Relaxed structures from a DFT study of interstitial C at the coincidence interface of Al3Sc(111) with Ti-terminated TiN(111)

They can include metastable forms and reference structures, such as a clean host or a free molecule. Learned potentials proposed many of the starting structures, and made any amorphous part.

A slab (Al54CN36Sc18Ti48, net moment 5 μB), relaxed in r2SCAN with the first 36 atoms held:
157
Lattice="8.6688 5.0049 0 -8.6688 5.0049 0 0 0 34.71" pbc="T T F"
N -1.446 0.846 12.681
N 1.444 0.838 12.676
N -2.883 3.336 12.681
N -0.008 3.336 12.681
N 2.896 3.336 12.681
N 5.771 3.336 12.681
N -1.446 5.843 12.676
N 4.333 5.843 12.676
N -4.336 5.851 12.681
N 1.444 5.851 12.681
N 0.006 8.341 12.681
N 2.881 8.341 12.681
Ti 0.006 0.007 13.844
Ti 1.444 2.498 13.844
Ti -5.787 5.012 13.844
Ti -2.884 5.012 13.844
Ti -0.008 5.012 13.844
Ti 2.895 5.012 13.844
Ti 5.772 5.012 13.844
Ti -1.446 7.503 13.844
Ti 4.333 7.503 13.844
Ti -1.446 2.506 13.908
Ti 4.334 2.506 13.908
Ti 1.444 7.511 13.908
Al 0.046 1.645 16.14
Al 2.842 1.645 16.14
Al -7.225 4.228 16.14
Al -1.446 4.228 16.14
Al 4.334 4.228 16.14
Al -2.844 6.65 16.14
Al -0.048 6.65 16.14
Al 5.732 6.65 16.14
Al 2.935 6.65 16.14
Sc -4.336 4.174 16.332
Sc 1.444 4.174 16.332
Sc 7.223 4.174 16.332
C 2.889 3.339 5.281
Ti 1.489 2.531 6.42
Ti 4.289 2.531 6.422
Ti 2.889 4.955 6.42
Ti 0.003 0.015 6.509
Ti -1.433 2.501 6.512
Ti -5.78 5.008 6.503
Ti -2.893 5.019 6.51
Ti 0 5.007 6.501
Ti 5.778 5.007 6.502
Ti -1.457 7.506 6.51
Ti 1.454 7.501 6.511
Ti 4.325 7.501 6.509
N -2.892 1.67 7.661
N -0.012 1.665 7.664
N 2.889 1.675 7.664
N -7.224 4.175 7.661
N -4.336 4.175 7.661
N -1.444 4.173 7.661
N 1.447 4.172 7.664
N 4.33 4.172 7.664
N 7.222 4.174 7.66
N -2.88 6.67 7.663
N 0.001 6.675 7.66
N 2.889 6.689 7.664
Ti 1.431 0.84 8.891
Ti -2.891 3.34 8.892
Ti -0.005 3.328 8.893
Ti 2.888 3.34 8.897
Ti -5.78 3.354 8.901
Ti -4.322 5.844 8.893
Ti -1.434 5.835 8.898
Ti 7.211 5.835 8.901
Ti 1.452 5.851 8.893
Ti 4.325 5.851 8.891
Ti -2.886 8.333 8.893
Ti -0.001 8.345 8.892
N -0.003 0.002 10.173
N -4.335 2.508 10.173
N -1.447 2.505 10.175
N 1.443 2.506 10.173
N 4.335 2.505 10.175
N -5.779 5.015 10.171
N -2.891 5.007 10.173
N 0.006 5.004 10.171
N 2.888 5.009 10.173
N 5.773 5.004 10.171
N -1.445 7.511 10.173
N 1.444 7.512 10.175
Ti 2.887 1.671 11.447
Ti 1.444 4.175 11.446
Ti 4.333 4.176 11.446
Ti -2.892 1.671 11.451
Ti 0.001 1.672 11.451
Ti -7.225 4.176 11.451
Ti -4.336 4.174 11.452
Ti -1.446 4.177 11.451
Ti 7.223 4.175 11.452
Ti -2.89 6.677 11.451
Ti -0.003 6.676 11.451
Ti 2.889 6.675 11.451
Al 0.016 0.017 18.609
Sc -1.446 2.507 18.591
Al 1.443 2.484 18.608
Sc 4.333 2.507 18.591
Al -5.798 5.021 18.611
Al -2.874 5.022 18.61
Al -0.019 5.021 18.611
Al 2.905 5.022 18.61
Al 5.761 5.021 18.611
Al -1.447 7.489 18.608
Sc 1.443 7.512 18.591
Al 4.332 7.489 18.608
Al -1.448 0.847 20.984
Sc 1.441 0.842 20.964
Al -5.787 3.342 20.985
Al -2.89 3.343 20.985
Al -0.007 3.342 20.985
Al 2.889 3.343 20.985
Al 5.772 3.342 20.985
Sc -1.448 5.847 20.964
Sc 4.331 5.847 20.964
Al -4.338 5.852 20.984
Al 1.442 5.852 20.984
Al -0.001 8.348 20.985
Al -2.894 1.679 23.346
Al -0.004 1.679 23.347
Al 2.885 1.679 23.346
Al -7.229 4.182 23.348
Al -1.45 4.182 23.348
Al 4.329 4.182 23.348
Al -2.894 6.684 23.347
Al -0.005 6.684 23.346
Al 2.885 6.684 23.347
Sc -4.34 4.183 23.355
Sc 1.439 4.183 23.356
Sc 7.219 4.183 23.356
Al -4.342 2.549 25.749
Sc -1.452 2.518 25.686
Al 1.438 2.549 25.75
Sc 4.326 2.518 25.686
Sc 1.437 7.523 25.686
Al -1.452 7.554 25.749
Al -5.762 5.005 25.752
Al -2.922 5.004 25.752
Al 0.017 5.005 25.751
Al 2.857 5.004 25.752
Al 5.796 5.005 25.751
Al 8.636 5.004 25.752
Sc 1.435 0.854 28.037
Sc -1.454 5.859 28.036
Sc 4.325 5.859 28.035
Al -5.762 3.371 28.204
Al -2.926 3.371 28.2
Al 0.017 3.371 28.204
Al 2.854 3.371 28.2
Al 5.796 3.371 28.204
Al -4.344 5.83 28.204
Al 1.436 5.829 28.204
Al 7.215 5.83 28.204
Al -0.036 8.376 28.2

A slab (Al54CN36Sc18Ti48, net moment 5.5 μB), relaxed in r2SCAN with the first 36 atoms held:
157
Lattice="8.6688 5.0049 0 -8.6688 5.0049 0 0 0 34.71" pbc="T T F"
N -1.446 0.846 12.681
N 1.444 0.838 12.676
N -2.883 3.336 12.681
N -0.008 3.336 12.681
N 2.896 3.336 12.681
N 5.771 3.336 12.681
N -1.446 5.843 12.676
N 4.333 5.843 12.676
N -4.336 5.851 12.681
N 1.444 5.851 12.681
N 0.006 8.341 12.681
N 2.881 8.341 12.681
Ti 0.006 0.007 13.844
Ti 1.444 2.498 13.844
Ti -5.787 5.012 13.844
Ti -2.884 5.012 13.844
Ti -0.008 5.012 13.844
Ti 2.895 5.012 13.844
Ti 5.772 5.012 13.844
Ti -1.446 7.503 13.844
Ti 4.333 7.503 13.844
Ti -1.446 2.506 13.908
Ti 4.334 2.506 13.908
Ti 1.444 7.511 13.908
Al 0.046 1.645 16.14
Al 2.842 1.645 16.14
Al -7.225 4.228 16.14
Al -1.446 4.228 16.14
Al 4.334 4.228 16.14
Al -2.844 6.65 16.14
Al -0.048 6.65 16.14
Al 5.732 6.65 16.14
Al 2.935 6.65 16.14
Sc -4.336 4.174 16.332
Sc 1.444 4.174 16.332
Sc 7.223 4.174 16.332
C 4.336 4.167 5.244
Ti 4.333 2.562 6.439
Ti 2.941 4.979 6.434
Ti 5.728 4.98 6.435
Ti -0.004 0.002 6.5
Ti -1.446 2.502 6.502
Ti 1.454 2.51 6.515
Ti -5.777 5.01 6.5
Ti -2.892 5.01 6.5
Ti 0.003 5.008 6.5
Ti -1.455 7.515 6.516
Ti 1.446 7.506 6.502
Ti 4.334 7.498 6.516
N -2.895 1.68 7.664
N -0.003 1.67 7.654
N 2.879 1.672 7.665
N -7.225 4.174 7.657
N -4.335 4.176 7.654
N -1.445 4.174 7.657
N 1.441 4.166 7.662
N -2.881 6.678 7.664
N 0.001 6.675 7.654
N 2.894 6.684 7.664
N -1.443 9.17 7.663
N 4.334 4.174 7.781
Ti 1.432 0.833 8.889
Ti -0.011 3.332 8.892
Ti 2.871 3.33 8.902
Ti -5.778 3.352 8.892
Ti -2.892 3.353 8.893
Ti -1.434 5.838 8.889
Ti 1.458 5.833 8.875
Ti 7.21 5.833 8.875
Ti -4.335 5.858 8.876
Ti 4.333 5.862 8.899
Ti -2.872 8.335 8.902
Ti 0.009 8.337 8.892
N -4.335 2.511 10.176
N -1.448 2.504 10.176
N 1.441 2.505 10.176
N 4.334 2.504 10.18
N -5.779 5.011 10.173
N -2.892 5.011 10.173
N 0.003 5.006 10.173
N 2.886 5.009 10.177
N 5.781 5.009 10.178
N 8.664 5.006 10.173
N -1.442 7.51 10.176
N 1.446 7.509 10.176
Ti 0.001 1.672 11.45
Ti 4.333 4.176 11.447
Ti -0.003 6.677 11.45
Ti -2.889 1.672 11.452
Ti 2.888 1.668 11.452
Ti -7.226 4.176 11.453
Ti -4.336 4.174 11.451
Ti -1.446 4.176 11.453
Ti 1.441 4.176 11.453
Ti 7.225 4.177 11.453
Ti -2.89 6.673 11.452
Ti 2.887 6.678 11.452
Al 0.016 0.017 18.61
Sc -1.446 2.507 18.591
Al 1.443 2.484 18.608
Sc 4.333 2.507 18.591
Al -5.798 5.021 18.611
Al -2.874 5.022 18.61
Al -0.019 5.021 18.611
Al 2.905 5.022 18.61
Al 5.761 5.021 18.611
Al -1.447 7.489 18.608
Sc 1.443 7.512 18.591
Al 4.332 7.489 18.608
Al -1.448 0.847 20.984
Sc 1.441 0.842 20.965
Al -5.787 3.342 20.985
Al -2.89 3.343 20.985
Al -0.007 3.342 20.985
Al 2.889 3.343 20.985
Al 5.772 3.342 20.985
Sc -1.448 5.847 20.964
Sc 4.331 5.847 20.964
Al -4.337 5.853 20.984
Al 1.442 5.852 20.985
Al 0 8.348 20.985
Al -2.894 1.679 23.346
Al -0.004 1.679 23.347
Al 2.885 1.679 23.346
Al -7.229 4.182 23.348
Al -1.45 4.182 23.348
Al 4.329 4.182 23.348
Al -2.894 6.684 23.347
Al -0.004 6.684 23.346
Al 2.885 6.684 23.347
Sc -4.34 4.183 23.356
Sc 1.439 4.183 23.356
Sc 7.219 4.183 23.356
Al -4.342 2.549 25.749
Sc -1.452 2.518 25.686
Al 1.437 2.549 25.75
Sc 4.326 2.518 25.686
Sc 1.437 7.523 25.686
Al -1.452 7.554 25.749
Al -5.762 5.006 25.751
Al -2.922 5.004 25.752
Al 0.017 5.006 25.751
Al 2.857 5.004 25.752
Al 5.796 5.005 25.751
Al 8.636 5.004 25.752
Sc 1.435 0.854 28.037
Sc -1.454 5.859 28.036
Sc 4.325 5.859 28.035
Al -5.762 3.371 28.204
Al -2.926 3.371 28.2
Al 0.017 3.371 28.204
Al 2.854 3.371 28.2
Al 5.796 3.371 28.204
Al -4.343 5.83 28.204
Al 1.436 5.83 28.204
Al 7.215 5.83 28.204
Al -0.036 8.376 28.199

A slab (Al54CN36Sc18Ti48, net moment 7.5 μB), relaxed in r2SCAN with the first 36 atoms held:
157
Lattice="8.6688 5.0049 0 -8.6688 5.0049 0 0 0 34.71" pbc="T T F"
N -1.446 0.846 12.681
N 1.444 0.838 12.676
N -2.883 3.336 12.681
N -0.008 3.336 12.681
N 2.896 3.336 12.681
N 5.771 3.336 12.681
N -1.446 5.843 12.676
N 4.333 5.843 12.676
N -4.336 5.851 12.681
N 1.444 5.851 12.681
N 0.006 8.341 12.681
N 2.881 8.341 12.681
Ti 0.006 0.007 13.844
Ti 1.444 2.498 13.844
Ti -5.787 5.012 13.844
Ti -2.884 5.012 13.844
Ti -0.008 5.012 13.844
Ti 2.895 5.012 13.844
Ti 5.772 5.012 13.844
Ti -1.446 7.503 13.844
Ti 4.333 7.503 13.844
Ti -1.446 2.506 13.908
Ti 4.334 2.506 13.908
Ti 1.444 7.511 13.908
Al 0.046 1.645 16.14
Al 2.842 1.645 16.14
Al -7.225 4.228 16.14
Al -1.446 4.228 16.14
Al 4.334 4.228 16.14
Al -2.844 6.65 16.14
Al -0.048 6.65 16.14
Al 5.732 6.65 16.14
Al 2.935 6.65 16.14
Sc -4.336 4.174 16.332
Sc 1.444 4.174 16.332
Sc 7.223 4.174 16.332
Ti 0 0.002 6.499
Ti -4.335 2.505 6.499
Ti -1.445 2.505 6.501
Ti 1.445 2.505 6.499
Ti 4.334 2.505 6.501
Ti -5.78 5.007 6.499
Ti -2.89 5.007 6.499
Ti 0 5.007 6.499
Ti 2.889 5.007 6.499
Ti 5.779 5.007 6.499
Ti -1.445 7.51 6.499
Ti 1.445 7.51 6.501
N -2.89 1.672 7.663
N -0.001 1.672 7.663
N 2.889 1.672 7.663
N -7.225 4.174 7.663
N -4.335 4.174 7.662
N -1.446 4.174 7.663
N 1.444 4.174 7.662
N 4.334 4.174 7.662
N 7.223 4.174 7.662
N -2.89 6.676 7.663
N -0.001 6.677 7.663
N 2.889 6.676 7.663
Ti -1.446 0.837 8.893
Ti 1.444 0.837 8.891
Ti -5.78 3.34 8.893
Ti -2.891 3.34 8.894
Ti 0 3.34 8.893
Ti 2.888 3.34 8.893
Ti 5.779 3.34 8.893
Ti -4.335 5.842 8.893
Ti -1.446 5.842 8.891
Ti 1.444 5.842 8.893
Ti 4.334 5.842 8.891
Ti -0.001 8.345 8.894
N -0.002 0.003 10.173
N -4.335 2.507 10.173
N -1.446 2.506 10.175
N 1.444 2.507 10.173
N 4.334 2.506 10.175
N -5.779 5.008 10.173
N -2.891 5.008 10.173
N 0 5.008 10.173
N 2.888 5.008 10.173
N 5.779 5.008 10.173
N -1.446 7.512 10.173
N 1.444 7.511 10.175
Ti -2.892 1.671 11.452
Ti 0 1.671 11.452
Ti 2.887 1.671 11.452
Ti -7.225 4.176 11.452
Ti -4.335 4.175 11.453
Ti -1.446 4.176 11.452
Ti 1.444 4.175 11.453
Ti 4.333 4.176 11.452
Ti 7.222 4.175 11.453
Ti -2.89 6.676 11.452
Ti -0.002 6.676 11.452
Ti 2.89 6.676 11.452
Al 0.015 0.018 18.608
Sc -1.446 2.508 18.586
Al 1.444 2.485 18.609
Sc 4.333 2.508 18.601
Al -5.798 5.022 18.61
Al -2.874 5.023 18.609
Al -0.018 5.021 18.609
Al 2.907 5.023 18.608
Al 5.76 5.022 18.609
Al -1.448 7.491 18.608
Sc 1.443 7.513 18.585
Al 4.333 7.492 18.609
Al -1.449 0.845 20.978
Sc 1.442 0.844 20.964
Al -5.784 3.347 20.979
Al -2.892 3.346 20.979
Al -0.004 3.344 20.978
Al 2.896 3.34 20.994
Al 5.766 3.339 20.994
Sc -1.449 5.848 20.964
Al 1.443 5.85 20.977
Sc 4.332 5.846 20.965
Al -4.338 5.858 20.993
Al -0.003 8.349 20.978
Al -2.896 1.679 23.339
Al -0.003 1.68 23.339
Al -7.229 4.187 23.342
Al -1.45 4.185 23.34
Al -0.007 6.684 23.34
Al 2.888 6.683 23.34
Al 2.898 1.69 23.362
Sc -4.339 4.177 23.354
Sc 1.434 4.187 23.351
Al 4.329 4.168 23.362
Sc 7.224 4.187 23.352
Al -2.908 6.694 23.362
Sc -1.451 2.519 25.664
Al 1.422 2.533 25.733
Al -5.78 4.999 25.732
Al -2.9 4.999 25.73
Al 2.862 5.027 25.736
Al 5.794 5.029 25.735
Al -1.434 7.538 25.732
Sc 1.439 7.523 25.667
Al -4.34 2.559 25.762
Al 0.023 5.002 25.754
Al 8.633 5.001 25.757
Sc 4.33 2.516 25.854
Sc 1.456 0.863 28.038
Sc 4.326 5.835 28.042
Sc -1.472 5.87 28.037
Al 2.64 3.491 28.123
Al 6.02 3.496 28.123
Al -4.341 5.568 28.116
Al -1.416 0.877 28.231
Al -2.894 3.311 28.228
Al -0.043 3.369 28.228
Al 1.404 5.88 28.232
Al 2.88 8.313 28.236
Al 0.03 8.376 28.223
C 4.332 2.514 28.307

A slab (Al54CN36Sc18Ti48, net moment 7.5 μB), relaxed in r2SCAN with the first 36 atoms held:
157
Lattice="8.6688 5.0049 0 -8.6688 5.0049 0 0 0 34.71" pbc="T T F"
N -1.446 0.846 12.681
N 1.444 0.838 12.676
N -2.883 3.336 12.681
N -0.008 3.336 12.681
N 2.896 3.336 12.681
N 5.771 3.336 12.681
N -1.446 5.843 12.676
N 4.333 5.843 12.676
N -4.336 5.851 12.681
N 1.444 5.851 12.681
N 0.006 8.341 12.681
N 2.881 8.341 12.681
Ti 0.006 0.007 13.844
Ti 1.444 2.498 13.844
Ti -5.787 5.012 13.844
Ti -2.884 5.012 13.844
Ti -0.008 5.012 13.844
Ti 2.895 5.012 13.844
Ti 5.772 5.012 13.844
Ti -1.446 7.503 13.844
Ti 4.333 7.503 13.844
Ti -1.446 2.506 13.908
Ti 4.334 2.506 13.908
Ti 1.444 7.511 13.908
Al 0.046 1.645 16.14
Al 2.842 1.645 16.14
Al -7.225 4.228 16.14
Al -1.446 4.228 16.14
Al 4.334 4.228 16.14
Al -2.844 6.65 16.14
Al -0.048 6.65 16.14
Al 5.732 6.65 16.14
Al 2.935 6.65 16.14
Sc -4.336 4.174 16.332
Sc 1.444 4.174 16.332
Sc 7.223 4.174 16.332
Ti 0 0.002 6.5
Ti -4.335 2.505 6.5
Ti -1.445 2.505 6.502
Ti 1.445 2.505 6.5
Ti 4.334 2.505 6.502
Ti -5.779 5.007 6.5
Ti -2.89 5.007 6.5
Ti 0 5.007 6.5
Ti 2.889 5.007 6.5
Ti 5.779 5.007 6.5
Ti -1.445 7.509 6.5
Ti 1.445 7.51 6.502
N -2.89 1.672 7.663
N -0.001 1.671 7.663
N 2.889 1.671 7.663
N -7.225 4.174 7.663
N -4.335 4.174 7.663
N -1.446 4.174 7.663
N 1.444 4.174 7.663
N 4.334 4.174 7.663
N 7.223 4.174 7.663
N -2.89 6.676 7.663
N -0.001 6.677 7.663
N 2.889 6.676 7.663
Ti -1.446 0.837 8.894
Ti 1.444 0.837 8.891
Ti -5.78 3.34 8.894
Ti -2.891 3.34 8.894
Ti 0 3.34 8.894
Ti 2.888 3.34 8.894
Ti 5.779 3.34 8.894
Ti -4.335 5.842 8.894
Ti -1.445 5.842 8.891
Ti 1.444 5.842 8.894
Ti 4.334 5.842 8.891
Ti -0.001 8.345 8.894
N -0.002 0.003 10.173
N -4.335 2.507 10.173
N -1.446 2.506 10.175
N 1.444 2.507 10.173
N 4.334 2.506 10.175
N -5.779 5.008 10.173
N -2.891 5.008 10.173
N 0 5.008 10.173
N 2.888 5.008 10.173
N 5.779 5.008 10.173
N -1.446 7.512 10.173
N 1.444 7.511 10.175
Ti -2.892 1.671 11.452
Ti 0 1.671 11.452
Ti 2.887 1.671 11.452
Ti -7.225 4.176 11.452
Ti -4.336 4.175 11.453
Ti -1.446 4.176 11.452
Ti 1.444 4.175 11.453
Ti 4.333 4.176 11.452
Ti 7.223 4.175 11.453
Ti -2.889 6.676 11.452
Ti -0.002 6.676 11.452
Ti 2.89 6.676 11.452
Al 0.016 0.017 18.609
Sc -1.446 2.508 18.591
Al 1.443 2.484 18.608
Sc 4.332 2.507 18.591
Al -5.797 5.021 18.611
Al -2.873 5.024 18.608
Al -0.018 5.022 18.611
Al 2.903 5.022 18.611
Al 5.76 5.02 18.611
Al -1.447 7.493 18.61
Sc 1.443 7.513 18.59
Al 4.33 7.489 18.608
Al -1.451 0.842 20.981
Sc 1.443 0.841 20.965
Al -2.892 3.344 20.977
Al -0.004 3.348 20.983
Al 2.885 3.339 20.99
Al 5.77 3.342 20.989
Sc 4.325 5.841 20.961
Al -4.335 5.854 20.987
Sc -1.445 5.856 20.961
Al 1.442 5.854 20.988
Al 2.882 8.343 20.987
Al 0 8.353 20.99
Al -0.005 1.679 23.317
Al -1.449 4.202 23.312
Al 5.76 6.675 23.311
Al -7.215 4.195 23.355
Sc -4.332 4.179 23.357
Sc 1.428 4.173 23.381
Al 4.317 4.166 23.355
Sc 7.221 4.197 23.381
Al -5.787 6.666 23.353
Al -2.896 6.69 23.352
Al 0.005 6.703 23.352
Al 2.878 6.684 23.35
Sc -1.493 2.54 25.62
Al -4.349 2.54 25.749
Sc 4.316 2.498 25.704
Al 0.018 5.047 25.729
Al 5.76 4.982 25.729
Sc 1.449 7.539 25.703
Al -0.001 0.007 25.785
Al 1.446 2.513 25.781
Al -5.731 4.986 25.762
Al -2.921 5.014 25.753
Al 2.837 4.988 25.796
Al -1.451 7.574 25.793
C 0.011 1.674 26.982
Sc -1.409 5.817 28.035
Sc 4.383 5.838 28.034
Al -5.667 3.312 28.211
Al -2.871 3.336 28.228
Al 0.018 3.369 28.159
Sc -7.127 5.794 28.168
Al -4.247 5.773 28.213
Al 1.495 5.828 28.213
Al 7.214 5.824 28.162
Al -2.842 8.322 28.211
Al 2.926 3.38 28.291
Al -0.011 8.305 28.29
